Relaxed point defects in MgZn2CdSe4 (R3m)

Each is one defect in a periodic cell, named by the atoms that it adds and removes. Nearby atoms may have rearranged, and its site needn't be the most stable one. Unless it was free, the lattice is the bulk crystal's, which may come from another functional.

One Se vacancy (Cd7Mg7Se27Zn14, charge +2), relaxed in r2SCAN+rVV10:
55
Lattice="-10.2707 -3.5579 0 -8.2166 7.1158 0 -2.0541 -1.186 -13.5472" pbc="T T T"
Se -14.382 -1.214 -11.004
Se -10.291 -1.166 -11.016
Se -6.171 -1.171 -11.006
Se -16.445 2.366 -11.011
Se -12.305 2.369 -11.001
Se -8.211 2.375 -10.978
Se -10.243 5.939 -11.002
Zn -14.372 3.563 -10.794
Zn -10.267 -3.502 -10.279
Zn -16.404 -0.02 -10.283
Zn -12.361 -0.017 -10.281
Zn -8.259 0.008 -10.277
Zn -4.068 -0.021 -10.279
Zn -10.245 3.602 -10.274
Se -10.253 -3.605 -7.832
Se -12.284 0.043 -7.835
Se -8.127 -0.039 -7.831
Se -4.194 -0.012 -7.834
Se -16.426 0.104 -7.835
Se -10.321 3.491 -7.827
Cd -12.35 -2.379 -6.813
Cd -10.191 1.139 -6.708
Cd -6.178 1.288 -6.71
Cd -8.269 4.704 -6.713
Cd -11.973 4.951 -6.553
Cd -8.569 -2.194 -6.548
Cd -14.342 0.798 -6.546
Se -12.325 -2.38 -4.157
Se -10.251 1.161 -4.1
Se -6.153 1.213 -4.104
Se -8.248 4.733 -4.103
Se -8.197 -2.391 -4.035
Se -14.374 1.202 -4.033
Se -12.345 4.729 -4.041
Zn -10.293 -1.195 -3.314
Zn -6.157 -1.124 -3.319
Zn -16.482 2.339 -3.319
Zn -12.273 2.348 -3.312
Zn -8.214 2.375 -3.32
Zn -4.081 2.357 -3.312
Zn -10.272 5.956 -3.308
Se -10.278 -1.195 -0.893
Se -6.159 -1.189 -0.889
Se -16.454 2.352 -0.893
Se -12.317 2.375 -0.883
Se -8.199 2.359 -0.896
Se -4.104 2.388 -0.893
Se -10.278 5.93 -0.882
Mg -4.11 0.027 -0.051
Mg -14.402 3.542 -0.063
Mg -12.318 0.001 -0.028
Mg -8.222 -0.009 -0.041
Mg -0.005 -0.001 -0.026
Mg -10.24 3.547 -0.049
Mg -6.161 3.55 -0.006

One Se vacancy (Cd7Mg7Se27Zn14, charge -2), relaxed in r2SCAN+rVV10:
55
Lattice="-10.2707 -3.5579 0 -8.2166 7.1158 0 -2.0541 -1.186 -13.5472" pbc="T T T"
Mg -14.382 -1.156 -13.522
Mg -10.252 -1.18 -13.511
Mg -8.202 2.362 -13.488
Mg -10.272 5.928 -13.513
Mg -16.393 2.391 -13.439
Se -6.111 -1.078 -11.092
Se -12.188 2.337 -11.125
Se -14.338 -1.147 -10.952
Se -10.243 -1.164 -10.932
Se -8.139 2.376 -10.91
Se -16.293 2.459 -10.864
Se -10.227 5.931 -10.939
Zn -4.084 0.047 -10.15
Zn -10.21 -3.552 -10.136
Zn -8.143 -0.018 -10.134
Zn -16.372 0.077 -10.13
Zn -12.293 0.067 -10.145
Zn -10.217 3.527 -10.142
Zn -14.087 3.71 -10.067
Cd -13.105 4.233 -7.779
Se -10.25 -3.429 -7.707
Se -8.123 -0.287 -7.694
Se -4.107 -0.214 -7.741
Se -12.605 0.205 -7.716
Se -10.419 3.489 -7.723
Se -6.144 3.632 -7.7
Cd -12.443 -2.265 -6.793
Cd -10.249 1.015 -6.83
Cd -6.117 1.179 -6.82
Cd -8.355 4.787 -6.801
Cd -7.768 -2.858 -6.725
Cd -14.618 1.883 -6.739
Se -12.366 4.719 -4.336
Se -12.34 -2.381 -4.125
Se -6.149 1.143 -4.142
Se -14.397 1.172 -4.083
Se -10.297 1.175 -4.138
Se -8.219 4.74 -4.118
Se -8.255 -2.361 -4.045
Zn -6.114 -1.264 -3.379
Zn -8.202 2.348 -3.43
Zn -4.118 2.381 -3.377
Zn -12.368 2.455 -3.397
Zn -10.372 5.863 -3.449
Zn -10.288 -1.174 -3.328
Zn -16.417 2.393 -3.304
Se -8.157 2.348 -0.954
Se -10.252 5.935 -0.962
Se -6.155 -1.198 -0.889
Se -12.326 2.391 -0.911
Se -4.099 2.401 -0.91
Se -10.276 -1.174 -0.846
Se -16.408 2.376 -0.815
Mg -4.089 0.019 -0.072
Mg -10.22 3.547 -0.105

One Mg vacancy (Cd7Mg6Se28Zn14, charge -2), relaxed in r2SCAN+rVV10:
55
Lattice="-10.2707 -3.5579 0 -8.2166 7.1158 0 -2.0541 -1.186 -13.5472" pbc="T T T"
Se -10.273 5.935 -11.157
Se -14.376 -1.198 -11.012
Se -10.274 -1.198 -11.015
Se -6.159 -1.18 -11.013
Se -16.446 2.374 -11.015
Se -12.322 2.38 -11.014
Se -8.232 2.381 -11.01
Zn -10.371 -3.609 -10.279
Zn -4.013 -0.053 -10.28
Zn -16.429 0.003 -10.278
Zn -12.321 0.007 -10.275
Zn -8.22 0.006 -10.28
Zn -14.385 3.563 -10.276
Zn -10.273 3.684 -10.282
Se -10.267 -3.553 -7.815
Se -12.327 -0.006 -7.813
Se -8.219 -0.003 -7.818
Se -4.111 0.006 -7.814
Se -14.377 3.562 -7.815
Se -10.27 3.555 -7.816
Se -6.17 3.565 -7.816
Cd -12.324 -2.378 -6.716
Cd -8.216 -2.371 -6.716
Cd -14.38 1.191 -6.736
Cd -10.273 1.189 -6.732
Cd -6.166 1.192 -6.737
Cd -12.317 4.753 -6.733
Cd -8.229 4.757 -6.719
Se -12.32 -2.383 -4.097
Se -8.22 -2.379 -4.097
Se -14.388 1.186 -4.102
Se -10.274 1.169 -4.098
Se -6.163 1.187 -4.104
Se -12.325 4.741 -4.099
Se -8.22 4.743 -4.096
Zn -6.173 -1.193 -3.317
Zn -12.326 2.371 -3.319
Zn -8.226 2.39 -3.315
Zn -4.083 2.375 -3.32
Zn -10.27 -1.184 -3.187
Zn -16.431 2.367 -3.192
Zn -10.279 5.925 -3.19
Se -6.146 -1.187 -0.88
Se -12.327 2.368 -0.88
Se -8.223 2.351 -0.878
Se -4.124 2.386 -0.882
Se -10.272 -1.364 -0.823
Se -16.584 2.453 -0.829
Se -10.13 6.014 -0.827
Mg -12.24 -0.053 -0.065
Mg -8.296 -0.062 -0.063
Mg -4.023 -0.036 -0.063
Mg -14.468 3.505 -0.066
Mg -10.27 3.656 -0.065
Mg -6.175 3.654 -0.06

One Mg vacancy (Cd7Mg6Se28Zn14, charge -1, atomic moments summing to 0.7 μB), relaxed in r2SCAN+rVV10:
55
Lattice="-10.2707 -3.5579 0 -8.2166 7.1158 0 -2.0541 -1.186 -13.5472" pbc="T T T"
Se -10.264 5.899 -11.114
Se -14.369 -1.21 -11.012
Se -10.277 -1.206 -11.014
Se -6.164 -1.188 -11.014
Se -16.431 2.363 -11.01
Se -12.328 2.37 -11.007
Se -8.226 2.371 -10.999
Zn -10.335 -3.609 -10.286
Zn -4.039 -0.055 -10.292
Zn -16.424 -0.005 -10.268
Zn -12.322 0.002 -10.263
Zn -8.221 -0.004 -10.276
Zn -14.38 3.563 -10.262
Zn -10.275 3.627 -10.268
Se -10.279 -3.566 -7.824
Se -12.339 0.001 -7.804
Se -8.215 0.005 -7.822
Se -4.103 -0.011 -7.828
Se -14.372 3.563 -7.806
Se -10.272 3.552 -7.808
Se -6.165 3.566 -7.811
Cd -8.226 -2.367 -6.752
Cd -12.328 -2.375 -6.728
Cd -14.391 1.201 -6.715
Cd -10.276 1.178 -6.735
Cd -6.154 1.191 -6.748
Cd -12.314 4.749 -6.717
Cd -8.227 4.748 -6.717
Se -12.338 -2.364 -4.105
Se -8.22 -2.357 -4.127
Se -14.409 1.209 -4.074
Se -10.279 1.173 -4.102
Se -6.165 1.19 -4.109
Se -12.31 4.746 -4.081
Se -8.231 4.747 -4.088
Zn -10.276 -1.184 -3.253
Zn -6.166 -1.186 -3.33
Zn -12.33 2.373 -3.314
Zn -8.225 2.384 -3.322
Zn -4.104 2.389 -3.319
Zn -16.47 2.415 -3.241
Zn -10.273 5.955 -3.199
Se -10.247 -1.381 -0.873
Se -6.128 -1.196 -0.893
Se -12.295 2.34 -0.875
Se -8.243 2.343 -0.883
Se -4.154 2.412 -0.88
Se -16.561 2.486 -0.839
Se -10.124 6.054 -0.818
Mg -4.042 -0.013 -0.055
Mg -12.26 -0.092 -0.049
Mg -8.252 -0.076 -0.049
Mg -14.413 3.513 -0.047
Mg -10.265 3.671 -0.044
Mg -6.222 3.652 -0.028

One interstitial Se atom (Cd7Mg7Se29Zn14, charge -2), loosely relaxed in r2SCAN+rVV10:
57
Lattice="-10.2707 -3.5579 0 -8.2166 7.1158 0 -2.0541 -1.186 -13.5472" pbc="T T T"
Mg -12.292 -4.624 -13.469
Mg -6.218 -1.066 -13.471
Mg -16.468 2.559 -13.507
Mg -12.322 2.607 -13.459
Mg -14.282 -0.986 -13.432
Mg -10.492 -0.756 -13.185
Se -11.726 1.005 -11.684
Se -14.464 -1.642 -10.957
Se -6.657 -0.964 -10.951
Se -16.142 2.123 -10.973
Se -8.253 2.422 -10.988
Se -12.413 4.102 -11.048
Se -9.845 6.032 -10.957
Se -10.149 -1.611 -10.717
Zn -4.182 -0.593 -10.358
Zn -10.196 3.688 -10.252
Zn -12.378 -0.655 -10.182
Zn -16.346 -0.265 -10.215
Zn -8.604 0.148 -10.128
Zn -14.589 3.808 -10.144
Zn -18.051 3.262 -10.039
Se -4.085 -0.126 -7.892
Se -12.397 -0.052 -7.797
Se -10.33 3.498 -7.783
Se -6.156 3.465 -7.779
Se -8.288 0.027 -7.684
Se -14.451 3.58 -7.706
Se -10.202 -3.68 -7.629
Cd -12.337 -2.44 -6.796
Cd -6.092 1.07 -6.774
Cd -14.422 1.18 -6.734
Cd -10.383 1.151 -6.68
Cd -8.248 4.586 -6.716
Cd -12.349 4.718 -6.672
Cd -8.248 -2.335 -6.601
Se -12.308 -2.271 -4.143
Se -6.099 1.229 -4.142
Se -14.376 1.26 -4.096
Se -10.296 1.264 -4.072
Se -8.212 4.845 -4.12
Se -8.215 -2.279 -3.991
Se -12.355 4.837 -4.047
Zn -8.151 2.456 -3.455
Zn -10.266 6.05 -3.36
Zn -16.425 2.444 -3.304
Zn -12.335 2.469 -3.282
Zn -4.08 2.453 -3.297
Zn -10.283 -1.086 -3.245
Zn -6.177 -1.068 -3.178
Se -8.19 2.574 -1.102
Se -10.281 6.141 -0.954
Se -16.418 2.464 -0.873
Se -4.03 2.511 -0.865
Se -12.354 2.562 -0.87
Se -10.231 -1.049 -0.823
Se -6.32 -0.957 -0.76
Mg -6.169 3.616 -0.033

One interstitial Se atom (Cd7Mg7Se29Zn14, charge -1, atomic moments summing to 0.7 μB), loosely relaxed in r2SCAN+rVV10:
57
Lattice="-10.2707 -3.5579 0 -8.2166 7.1158 0 -2.0541 -1.186 -13.5472" pbc="T T T"
Mg -12.302 -4.661 -13.532
Mg -14.362 -1.109 -13.527
Mg -8.195 2.399 -13.539
Mg -16.438 2.487 -13.505
Mg -6.091 -1.215 -13.434
Mg -10.316 -0.892 -13.309
Se -11.312 1.243 -11.476
Se -12.74 3.671 -11.288
Se -14.358 -1.293 -10.967
Se -8.163 2.492 -10.961
Se -10.223 5.955 -10.966
Se -6.39 -0.927 -10.883
Se -16.404 2.254 -10.941
Se -10.085 -1.549 -10.81
Zn -10.414 3.511 -10.327
Zn -16.339 -0.091 -10.182
Zn -4.145 -0.095 -10.238
Zn -10.202 -3.828 -10.08
Zn -12.23 -0.449 -10.122
Zn -8.412 0.18 -10.143
Zn -14.743 3.796 -10.061
Se -10.378 3.51 -7.864
Se -12.403 0 -7.756
Se -4.093 -0.041 -7.793
Se -6.174 3.511 -7.756
Se -10.29 -3.61 -7.664
Se -8.298 0.033 -7.702
Se -14.487 3.588 -7.672
Cd -8.302 4.64 -6.787
Cd -12.355 -2.363 -6.698
Cd -6.15 1.122 -6.742
Cd -14.453 1.193 -6.674
Cd -10.366 1.198 -6.682
Cd -12.361 4.729 -6.702
Cd -8.301 -2.322 -6.6
Se -8.193 4.803 -4.169
Se -12.289 -2.279 -4.08
Se -6.096 1.198 -4.126
Se -10.277 1.251 -4.074
Se -12.329 4.804 -4.071
Se -8.203 -2.3 -3.988
Se -14.369 1.227 -4.046
Zn -8.141 2.43 -3.467
Zn -10.235 6.011 -3.4
Zn -16.432 2.421 -3.305
Zn -12.317 2.45 -3.285
Zn -4.087 2.411 -3.276
Zn -10.247 -1.092 -3.239
Zn -6.137 -1.108 -3.206
Se -8.139 2.482 -1.099
Se -10.212 6.023 -1.007
Se -16.409 2.423 -0.863
Se -12.331 2.464 -0.852
Se -10.206 -1.061 -0.802
Se -6.206 -1.044 -0.77
Se -4.067 2.374 -0.841
Mg -10.213 3.634 -0.023

One interstitial Mg atom (Cd7Mg8Se28Zn14, charge +2), loosely relaxed in r2SCAN+rVV10:
57
Lattice="-10.2707 -3.5579 0 -8.2166 7.1158 0 -2.0541 -1.186 -13.5472" pbc="T T T"
Se -14.382 -1.159 -11.022
Se -10.271 -1.16 -11.022
Se -6.186 -1.198 -11.027
Se -16.407 2.359 -11.019
Se -12.352 2.354 -11.025
Se -8.192 2.353 -11.023
Se -10.271 5.926 -11.039
Zn -10.148 -3.486 -10.339
Zn -16.435 0.006 -10.27
Zn -12.324 -0.002 -10.273
Zn -8.214 -0.001 -10.279
Zn -4.23 0.077 -10.331
Zn -10.271 3.401 -10.325
Zn -14.375 3.569 -10.271
Mg -10.269 5.925 -8.541
Se -10.259 -3.548 -7.806
Se -8.217 0.007 -7.833
Se -4.118 -0.004 -7.804
Se -12.326 0.07 -7.838
Se -14.448 3.531 -7.836
Se -10.26 3.544 -7.802
Se -6.101 3.517 -7.835
Cd -8.132 -2.292 -6.655
Cd -12.33 -2.206 -6.655
Cd -10.262 1.076 -6.655
Cd -14.38 1.194 -6.693
Cd -6.26 1.228 -6.653
Cd -12.465 4.65 -6.652
Cd -8.061 4.675 -6.649
Se -12.319 -2.373 -4.077
Se -8.229 -2.378 -4.072
Se -14.379 1.181 -4.093
Se -10.27 1.195 -4.075
Se -6.151 1.175 -4.075
Se -12.335 4.736 -4.076
Se -8.211 4.731 -4.073
Zn -10.271 5.926 -3.354
Zn -10.271 -1.168 -3.317
Zn -6.171 -1.187 -3.315
Zn -16.419 2.365 -3.329
Zn -12.337 2.369 -3.321
Zn -8.202 2.365 -3.315
Zn -4.099 2.386 -3.326
Se -10.272 -1.177 -0.886
Se -6.166 -1.191 -0.891
Se -16.423 2.365 -0.895
Se -12.325 2.371 -0.898
Se -8.215 2.373 -0.891
Se -4.105 2.368 -0.899
Se -10.279 5.922 -0.915
Mg -10.272 -3.562 -0.137
Mg -4.111 0 -0.054
Mg -12.333 0.005 -0.046
Mg -8.21 0.004 -0.045
Mg -6.157 3.55 -0.048
Mg -14.371 3.558 -0.042
Mg -10.271 3.553 -0.049

One interstitial Cd atom (Cd8Mg7Se28Zn14, charge +2), loosely relaxed in r2SCAN+rVV10:
57
Lattice="-10.2707 -3.5579 0 -8.2166 7.1158 0 -2.0541 -1.186 -13.5472" pbc="T T T"
Se -10.273 5.938 -11.07
Se -14.388 -1.154 -11
Se -6.19 -1.194 -11.008
Se -10.276 -1.139 -11.006
Se -16.419 2.366 -11
Se -12.361 2.365 -11.011
Se -8.197 2.363 -11.003
Zn -10.143 -3.458 -10.304
Zn -16.441 0.013 -10.261
Zn -12.334 0.012 -10.263
Zn -8.215 0.012 -10.266
Zn -4.231 0.081 -10.3
Zn -10.282 3.406 -10.295
Zn -14.384 3.574 -10.261
Cd -10.246 5.926 -8.46
Se -10.168 -3.447 -7.756
Se -8.195 -0.002 -7.814
Se -4.227 0.025 -7.763
Se -12.334 0.056 -7.828
Se -10.238 3.428 -7.757
Se -14.428 3.514 -7.826
Se -6.117 3.543 -7.826
Cd -14.38 1.182 -6.678
Cd -12.434 4.619 -6.655
Cd -8.017 -2.257 -6.578
Cd -12.372 -2.22 -6.649
Cd -10.26 0.966 -6.6
Cd -6.325 1.298 -6.589
Cd -8.054 4.734 -6.64
Se -12.326 -2.38 -4.069
Se -14.379 1.176 -4.081
Se -12.338 4.734 -4.075
Se -8.221 4.732 -4.063
Se -8.226 -2.387 -4.025
Se -10.272 1.184 -4.041
Se -6.157 1.173 -4.033
Zn -10.28 -1.178 -3.3
Zn -6.166 -1.197 -3.292
Zn -16.424 2.344 -3.312
Zn -12.342 2.373 -3.312
Zn -8.207 2.369 -3.299
Zn -4.096 2.384 -3.311
Zn -10.282 5.923 -3.341
Se -10.278 -1.18 -0.871
Se -6.162 -1.192 -0.869
Se -16.417 2.349 -0.883
Se -12.332 2.367 -0.888
Se -8.222 2.371 -0.875
Se -4.105 2.366 -0.885
Se -10.288 5.913 -0.907
Mg -18.488 3.541 -0.155
Mg -12.337 0.004 -0.022
Mg -8.213 0 -0.029
Mg -4.108 0.001 -0.032
Mg -10.279 3.549 -0.033
Mg -6.161 3.539 -0.026
Mg -14.375 3.555 -0.022

One interstitial Cd atom (Cd8Mg7Se28Zn14, charge +1, atomic moments summing to 0.6 μB), relaxed in r2SCAN+rVV10:
57
Lattice="-10.2707 -3.5579 0 -8.2166 7.1158 0 -2.0541 -1.186 -13.5472" pbc="T T T"
Se -10.28 5.923 -11.162
Se -14.39 -1.171 -10.992
Se -10.276 -1.168 -10.996
Se -6.192 -1.2 -10.995
Se -16.422 2.36 -10.992
Se -12.346 2.357 -11
Se -8.2 2.365 -11.003
Zn -4.215 0.053 -10.253
Zn -10.273 3.466 -10.287
Zn -10.171 -3.495 -10.244
Zn -16.44 0.003 -10.235
Zn -12.327 -0.002 -10.249
Zn -8.221 0.012 -10.239
Zn -14.38 3.562 -10.242
Cd -10.259 5.972 -8.488
Se -12.368 -0.032 -7.821
Se -8.256 0.02 -7.806
Se -10.23 3.369 -7.756
Se -14.324 3.51 -7.818
Se -6.159 3.589 -7.809
Se -10.057 -3.407 -7.713
Se -4.343 0.077 -7.721
Cd -12.359 -2.337 -6.684
Cd -14.378 1.171 -6.703
Cd -12.342 4.689 -6.685
Cd -8.142 4.772 -6.683
Cd -7.938 -2.246 -6.606
Cd -10.332 0.976 -6.607
Cd -6.388 1.329 -6.589
Se -12.322 -2.381 -4.081
Se -14.366 1.167 -4.097
Se -12.339 4.731 -4.084
Se -8.217 4.737 -4.082
Se -8.205 -2.371 -4.028
Se -10.273 1.182 -4.029
Se -6.173 1.191 -4.013
Zn -16.409 2.354 -3.357
Zn -10.283 5.92 -3.364
Zn -10.276 -1.181 -3.311
Zn -6.157 -1.185 -3.288
Zn -12.338 2.372 -3.314
Zn -8.216 2.386 -3.289
Zn -4.093 2.377 -3.318
Se -10.275 -1.174 -0.88
Se -6.156 -1.189 -0.858
Se -16.4 2.341 -0.922
Se -12.336 2.366 -0.881
Se -8.227 2.374 -0.859
Se -4.102 2.364 -0.883
Se -10.296 5.906 -0.927
Mg -18.481 3.532 -0.205
Mg -12.334 -0.001 -0.007
Mg -8.213 -0.003 -0.012
Mg -4.098 0 -0.012
Mg -6.158 3.543 -0.018
Mg -14.382 3.556 -0.007
Mg -10.284 3.553 -0.013

One interstitial Zn atom (Cd7Mg7Se28Zn15, charge +2), relaxed in r2SCAN+rVV10:
57
Lattice="-10.2707 -3.5579 0 -8.2166 7.1158 0 -2.0541 -1.186 -13.5472" pbc="T T T"
Se -14.38 -1.157 -10.999
Se -10.273 -1.154 -10.996
Se -6.186 -1.193 -11.003
Se -16.414 2.355 -10.996
Se -12.358 2.364 -11.008
Se -8.199 2.363 -10.997
Se -10.268 5.932 -10.967
Zn -10.142 -3.478 -10.3
Zn -12.327 0.009 -10.254
Zn -8.215 0.009 -10.263
Zn -4.221 0.077 -10.302
Zn -10.282 3.42 -10.304
Zn -14.382 3.571 -10.253
Zn -16.437 0.003 -10.246
Zn -10.26 5.926 -8.477
Se -10.278 -3.566 -7.794
Se -8.212 0.012 -7.811
Se -4.086 -0.018 -7.799
Se -12.31 0.095 -7.817
Se -14.479 3.537 -7.816
Se -6.094 3.492 -7.812
Se -10.274 3.579 -7.798
Cd -12.323 -2.193 -6.652
Cd -14.383 1.197 -6.68
Cd -8.153 -2.28 -6.621
Cd -10.246 1.097 -6.628
Cd -6.244 1.207 -6.622
Cd -12.482 4.647 -6.644
Cd -8.056 4.664 -6.643
Se -12.32 -2.375 -4.071
Se -14.384 1.181 -4.079
Se -10.272 1.19 -4.057
Se -6.149 1.165 -4.053
Se -12.333 4.739 -4.067
Se -8.216 4.725 -4.064
Se -8.235 -2.386 -4.049
Zn -10.276 -1.176 -3.298
Zn -6.171 -1.2 -3.299
Zn -16.431 2.353 -3.308
Zn -12.342 2.374 -3.314
Zn -8.203 2.36 -3.305
Zn -4.096 2.384 -3.315
Zn -10.268 5.929 -3.336
Se -10.276 -1.185 -0.863
Se -6.166 -1.197 -0.873
Se -16.431 2.358 -0.872
Se -12.329 2.37 -0.888
Se -8.216 2.369 -0.878
Se -4.104 2.366 -0.887
Se -10.277 5.923 -0.896
Mg -18.49 3.549 -0.087
Mg -12.334 0.006 -0.023
Mg -8.211 0 -0.022
Mg -4.112 -0.002 -0.032
Mg -6.158 3.542 -0.023
Mg -14.376 3.551 -0.02
Mg -10.274 3.552 -0.034

Se in place of one Mg atom (Cd7Mg6Se29Zn14, charge +2), loosely relaxed in r2SCAN+rVV10:
56
Lattice="-10.2707 -3.5579 0 -8.2166 7.1158 0 -2.0541 -1.186 -13.5472" pbc="T T T"
Se -12.322 -4.731 -13.541
Mg -14.455 -1.171 -13.493
Mg -10.191 -1.19 -13.524
Mg -6.228 -1.107 -13.524
Mg -12.306 2.314 -13.517
Mg -8.269 2.315 -13.521
Mg -16.356 2.394 -13.517
Se -14.374 -1.175 -10.967
Se -10.279 -1.172 -10.991
Se -6.187 -1.194 -10.991
Se -16.418 2.359 -10.984
Se -12.339 2.37 -10.986
Se -8.207 2.374 -10.988
Se -10.271 5.941 -10.933
Zn -10.166 -3.495 -10.211
Zn -16.431 0.004 -10.197
Zn -12.322 0.01 -10.195
Zn -8.223 0.01 -10.211
Zn -4.219 0.055 -10.207
Zn -10.273 3.443 -10.201
Zn -14.376 3.565 -10.2
Se -10.298 -3.579 -7.808
Se -12.326 0.028 -7.778
Se -8.219 0.012 -7.796
Se -4.082 -0.031 -7.808
Se -6.143 3.542 -7.783
Se -14.385 3.56 -7.783
Se -10.278 3.579 -7.798
Cd -8.238 -2.365 -6.79
Cd -12.33 -2.344 -6.769
Cd -6.142 1.164 -6.763
Cd -8.198 4.725 -6.76
Cd -14.386 1.2 -6.724
Cd -10.261 1.201 -6.744
Cd -12.34 4.733 -6.719
Se -12.351 -2.364 -4.127
Se -8.205 -2.36 -4.142
Se -14.393 1.196 -4.079
Se -10.276 1.169 -4.098
Se -6.158 1.173 -4.129
Se -12.31 4.732 -4.083
Se -8.222 4.718 -4.117
Zn -10.276 -1.215 -3.506
Zn -16.462 2.4 -3.501
Zn -10.246 5.949 -3.478
Zn -6.142 -1.17 -3.376
Zn -8.202 2.342 -3.379
Zn -12.321 2.365 -3.359
Zn -4.141 2.383 -3.372
Se -16.41 2.368 -0.952
Se -10.285 -1.165 -0.947
Se -6.137 -1.211 -0.925
Se -12.296 2.348 -0.909
Se -8.234 2.336 -0.929
Se -4.139 2.415 -0.921
Se -10.331 5.924 -0.939

Se in place of one Mg atom (Cd7Mg6Se29Zn14, charge -2), loosely relaxed in r2SCAN+rVV10:
56
Lattice="-10.2707 -3.5579 0 -8.2166 7.1158 0 -2.0541 -1.186 -13.5472" pbc="T T T"
Se -9.586 5.579 -12.019
Se -10.342 -1.235 -11.089
Se -6.295 -1.199 -11.083
Se -14.43 -1.082 -11.109
Se -16.263 2.398 -11.056
Se -12.232 2.388 -11.076
Se -8.15 2.27 -11.029
Zn -10.243 -3.667 -10.483
Zn -10.167 3.641 -10.422
Zn -8.319 -0.063 -10.29
Zn -12.332 0.009 -10.308
Zn -16.455 0.055 -10.311
Zn -14.24 3.571 -10.282
Zn -4.546 0.252 -10.21
Se -2.55 -0.961 -9.952
Se -10.19 -3.548 -7.925
Se -12.324 -0.036 -7.871
Se -10.225 3.471 -7.852
Se -6.188 3.604 -7.857
Se -8.255 -0.045 -7.843
Se -14.291 3.567 -7.845
Se -4.331 0.136 -7.667
Cd -12.31 -2.444 -6.856
Cd -8.167 -2.421 -6.774
Cd -14.362 1.179 -6.812
Cd -12.224 4.796 -6.819
Cd -8.259 4.795 -6.779
Cd -10.291 1.149 -6.742
Cd -6.384 1.312 -6.649
Se -12.327 -2.38 -4.208
Se -8.227 -2.37 -4.163
Se -14.367 1.176 -4.181
Se -12.323 4.756 -4.168
Se -8.249 4.753 -4.153
Se -10.281 1.179 -4.126
Se -6.208 1.202 -4.062
Zn -6.177 -1.209 -3.376
Zn -16.432 2.37 -3.379
Zn -12.328 2.397 -3.386
Zn -4.082 2.368 -3.395
Zn -10.3 -1.184 -3.279
Zn -8.259 2.417 -3.324
Zn -10.301 5.958 -3.253
Se -16.408 2.348 -0.991
Se -12.283 2.357 -0.954
Se -4.104 2.362 -0.958
Se -10.272 -1.377 -0.919
Se -6.158 -1.204 -0.938
Se -8.222 2.358 -0.895
Se -10.142 6.023 -0.888
Mg -12.235 -0.065 -0.157
Mg -8.309 -0.071 -0.135
Mg -4.043 -0.044 -0.13
Mg -14.385 3.501 -0.094
Mg -6.143 3.589 -0.07
Mg -10.262 3.669 -0.116

Se in place of one Mg atom (Cd7Mg6Se29Zn14, charge +1, atomic moments summing to 0.6 μB), relaxed in r2SCAN+rVV10:
56
Lattice="-10.2707 -3.5579 0 -8.2166 7.1158 0 -2.0541 -1.186 -13.5472" pbc="T T T"
Mg -14.474 -1.178 -13.52
Mg -10.233 -1.179 -13.545
Mg -8.263 2.296 -13.535
Se -11.913 -4.505 -13.357
Se -14.396 -1.175 -10.981
Se -10.29 -1.184 -10.995
Se -6.2 -1.195 -11.019
Se -16.446 2.369 -11
Se -12.353 2.363 -11.014
Se -8.224 2.378 -10.991
Se -10.295 5.944 -10.825
Zn -10.212 -3.513 -10.179
Zn -16.445 0.018 -10.21
Zn -12.334 0.008 -10.219
Zn -8.231 0.007 -10.229
Zn -4.239 0.052 -10.207
Zn -10.301 3.458 -10.207
Zn -14.387 3.563 -10.226
Se -10.273 -3.56 -7.769
Se -12.329 0.011 -7.798
Se -8.22 0.008 -7.806
Se -4.11 -0.022 -7.799
Se -6.157 3.547 -7.792
Se -14.385 3.557 -7.802
Se -10.282 3.564 -7.797
Cd -12.34 -2.357 -6.762
Cd -8.209 -2.355 -6.756
Cd -8.213 4.73 -6.756
Cd -14.383 1.194 -6.746
Cd -10.27 1.188 -6.747
Cd -6.162 1.177 -6.744
Cd -12.34 4.731 -6.727
Se -12.361 -2.387 -4.132
Se -8.221 -2.38 -4.122
Se -14.388 1.18 -4.113
Se -10.286 1.17 -4.115
Se -6.168 1.163 -4.121
Se -12.331 4.728 -4.101
Se -8.247 4.708 -4.128
Zn -10.3 -1.215 -3.487
Zn -16.473 2.358 -3.49
Zn -6.158 -1.19 -3.357
Zn -8.212 2.344 -3.376
Zn -12.335 2.368 -3.356
Zn -4.131 2.375 -3.372
Zn -10.271 5.928 -3.364
Se -10.307 -1.077 -0.976
Se -16.332 2.282 -1.001
Se -6.165 -1.21 -0.912
Se -12.292 2.35 -0.911
Se -8.242 2.349 -0.931
Se -4.145 2.369 -0.924
Se -10.255 5.949 -0.927
Mg -4.104 -0.002 -0.036
Mg -14.324 3.553 -0.008
Mg -10.256 3.579 -0.026
